Relaxed structures: Fm-3m NdTe(100) on Pm-3m ScAl3(100)

4 cells of NdTe(100) on 5 of ScAl3(100), with [01-1] along [012]; the film is strained by +1.8% and +1.8% in the plane and −0.2% along its normal. The learned potential PET-MAD placed the film on the substrate, for up to three pairs of terminations. DFT then relaxed up to 6 Å on each side of the interface, with the rest of the substrate held and the rest of the film rigid, and the same atoms of each slab alone.

The interface (45 Al, 16 Nd, 15 Sc and 16 Te atoms), relaxed in r2SCAN+rVV10:
92
Lattice="4.0794 8.1589 0 -8.1589 4.0794 0 0 0 38.4" pbc="T T F"
Sc 0 0.003 7.514
Al -2.04 2.045 7.492
Sc -4.08 4.083 7.514
Sc 0 4.083 7.514
Al -6.12 6.124 7.492
Al -2.04 6.124 7.492
Al 2.039 6.124 7.492
Sc -4.08 8.162 7.514
Sc 0 8.162 7.514
Al -2.04 10.204 7.492
Al -4.079 2.043 9.521
Al 0 2.043 9.521
Al -6.117 4.086 9.521
Al -2.038 4.086 9.521
Al 2.042 4.086 9.521
Al -4.079 6.122 9.521
Al 0 6.122 9.521
Al -2.038 8.165 9.521
Al 2.042 8.165 9.521
Al -4.079 10.202 9.521
Sc 0 0.001 11.596
Al -2.039 2.042 11.589
Sc -4.08 4.08 11.596
Sc 0 4.08 11.596
Al -6.118 6.121 11.589
Al -2.039 6.121 11.589
Al 2.041 6.121 11.589
Sc -4.08 8.16 11.596
Sc 0 8.16 11.596
Al -2.039 10.201 11.589
Al -0.002 2.051 13.64
Al -6.13 4.078 13.64
Al -2.039 4.08 13.647
Al -4.078 6.11 13.64
Al 0.004 6.123 13.639
Al -6.109 8.161 13.64
Al -2.037 8.156 13.639
Al 2.037 8.163 13.639
Al -4.08 10.199 13.647
Al -0.003 10.197 13.639
Sc -0.03 0.037 15.655
Sc -4.118 4.052 15.655
Sc 0.037 4.11 15.657
Sc -4.051 8.12 15.657
Sc 0.002 8.159 15.675
Al -2.033 2.059 15.764
Al -6.121 6.12 15.756
Al -2.047 6.102 15.765
Al 2.058 6.112 15.768
Al -2.058 10.206 15.761
Al -2.039 4.079 17.679
Al -4.077 10.193 17.677
Al -4.029 2.087 17.814
Al -0.058 6.082 17.828
Al 2.083 8.101 17.824
Al -2.079 8.213 17.817
Al 0.039 2.138 17.86
Al -6.224 4.121 17.869
Al -4.115 6.013 17.873
Al -6.019 8.12 17.86
Nd 0.006 8.194 20.28
Nd -6.114 6.154 20.523
Nd -2.054 4.16 20.723
Nd -4.092 10.271 20.722
Te -1.035 1.069 21.1
Te -5.077 3.092 21.095
Te 0.997 5.149 21.098
Te -3.058 7.232 21.094
Te -2.046 4.138 24.108
Te -6.122 6.176 24.085
Te -0.003 8.216 24.094
Te -4.085 10.257 24.108
Nd -1.023 1.077 24.212
Nd -5.102 3.115 24.21
Nd 1.01 5.156 24.212
Nd -3.061 7.203 24.21
Te -1.022 1.076 27.271
Te -5.102 3.116 27.271
Te 1.017 5.156 27.271
Te -3.062 7.196 27.271
Nd -2.045 4.136 27.427
Nd -6.124 6.175 27.427
Nd -0.005 8.215 27.427
Nd -4.085 10.255 27.427
Nd -1.022 1.075 30.35
Nd -5.101 3.115 30.35
Nd 1.018 5.155 30.35
Nd -3.062 7.194 30.35
Te -2.04 4.134 30.768
Te -6.12 6.174 30.768
Te -0.001 8.214 30.768
Te -4.08 10.254 30.768

The strained slab of Fm-3m NdTe(100) alone (16 Nd and 16 Te atoms), relaxed in r2SCAN+rVV10:
32
Lattice="4.0794 8.1589 0 -8.1589 4.0794 0 0 0 24" pbc="T T F"
Te -1.027 1.071 7.086
Te -5.103 3.107 7.086
Te 1.016 5.147 7.086
Te -3.067 7.19 7.086
Nd -2.044 4.132 7.579
Nd -6.125 6.165 7.579
Nd -0.006 8.205 7.579
Nd -4.084 10.252 7.579
Nd -1.019 1.063 10.329
Nd -5.112 3.115 10.329
Nd 1.007 5.156 10.329
Nd -3.058 7.183 10.329
Te -2.047 4.122 10.579
Te -6.124 6.177 10.579
Te -0.004 8.216 10.579
Te -4.087 10.241 10.579
Te -1.026 1.073 13.543
Te -5.105 3.112 13.543
Te 1.014 5.152 13.543
Te -3.066 7.192 13.543
Nd -2.048 4.132 13.7
Nd -6.128 6.171 13.7
Nd -0.008 8.211 13.7
Nd -4.088 10.251 13.7
Nd -1.025 1.071 16.623
Nd -5.105 3.111 16.623
Nd 1.015 5.151 16.623
Nd -3.065 7.191 16.623
Te -2.043 4.13 17.041
Te -6.123 6.17 17.041
Te -0.004 8.21 17.041
Te -4.083 10.25 17.041

The interface (45 Al, 16 Nd, 15 Sc and 16 Te atoms), relaxed in r2SCAN+rVV10:
92
Lattice="4.0794 8.1589 0 -8.1589 4.0794 0 0 0 38.4" pbc="T T F"
Al 0.001 2.037 7.688
Al -6.121 4.082 7.688
Al -2.042 4.082 7.688
Al 2.038 4.082 7.688
Al -4.079 6.117 7.688
Al 0.001 6.117 7.688
Al -2.042 8.161 7.688
Al 2.038 8.161 7.688
Al -4.079 10.196 7.688
Al 0.001 10.196 7.688
Al -2.041 2.041 9.729
Al -6.12 6.12 9.729
Al -2.041 6.12 9.729
Al 2.039 6.12 9.729
Al -2.041 10.2 9.729
Sc -4.081 4.078 9.788
Sc -0.002 4.078 9.788
Sc -4.081 8.158 9.788
Sc -0.002 8.158 9.788
Sc 4.077 8.158 9.788
Al -0.002 2.039 11.817
Al -6.119 4.08 11.818
Al -2.039 4.08 11.818
Al 2.04 4.08 11.818
Al -4.082 6.118 11.817
Al -0.002 6.118 11.817
Al -2.039 8.159 11.818
Al 2.04 8.159 11.818
Al -4.082 10.198 11.817
Al -0.002 10.198 11.817
Sc 0.003 0.019 13.859
Al -2.045 2.056 13.868
Sc -4.099 4.084 13.859
Sc 0.017 4.075 13.859
Al -6.121 6.12 13.89
Al -2.037 6.103 13.868
Al 2.055 6.123 13.868
Sc -4.085 8.14 13.858
Sc -0.001 8.159 13.882
Al -2.057 10.195 13.868
Al -4.09 2.087 15.913
Al -2.042 4.08 15.948
Al 0.007 6.073 15.913
Al -2.088 8.151 15.913
Al 2.085 8.168 15.913
Al -4.081 10.198 15.948
Al -0.026 2.065 15.966
Al -6.145 4.056 15.966
Al -4.057 6.097 15.965
Al -6.097 8.184 15.965
Sc -0.002 8.16 17.731
Al -6.122 6.122 17.824
Al -1.986 6.034 17.95
Al 2.125 6.177 17.95
Al -2.101 2.129 17.951
Al -2.128 10.141 17.951
Sc -0.044 0.088 18.079
Sc -4.168 4.04 18.078
Sc 0.083 4.123 18.08
Sc -4.04 8.075 18.078
Nd -0.009 8.168 20.721
Te -0.965 0.973 20.938
Te -5.06 3.133 20.938
Nd -2.055 4.086 20.923
Te 0.945 5.044 20.94
Nd -6.13 6.131 20.92
Te -3.134 7.206 20.939
Nd -4.105 10.205 20.924
Te -0.018 8.175 23.962
Nd -1.018 1.021 24.054
Nd -5.104 3.098 24.055
Te -2.057 4.094 24.104
Nd 0.987 5.097 24.054
Te -6.138 6.136 24.117
Nd -3.1 7.166 24.055
Te -4.096 10.213 24.104
Te -1.022 1.038 27.145
Te -5.102 3.078 27.145
Te 1.018 5.117 27.145
Te -3.062 7.157 27.145
Nd -2.045 4.097 27.302
Nd -6.124 6.137 27.302
Nd -0.005 8.177 27.302
Nd -4.084 10.216 27.302
Nd -1.022 1.037 30.225
Nd -5.101 3.077 30.225
Nd 1.018 5.116 30.225
Nd -3.061 7.156 30.225
Te -2.04 4.096 30.643
Te -6.119 6.136 30.643
Te 0 8.175 30.643
Te -4.08 10.215 30.643
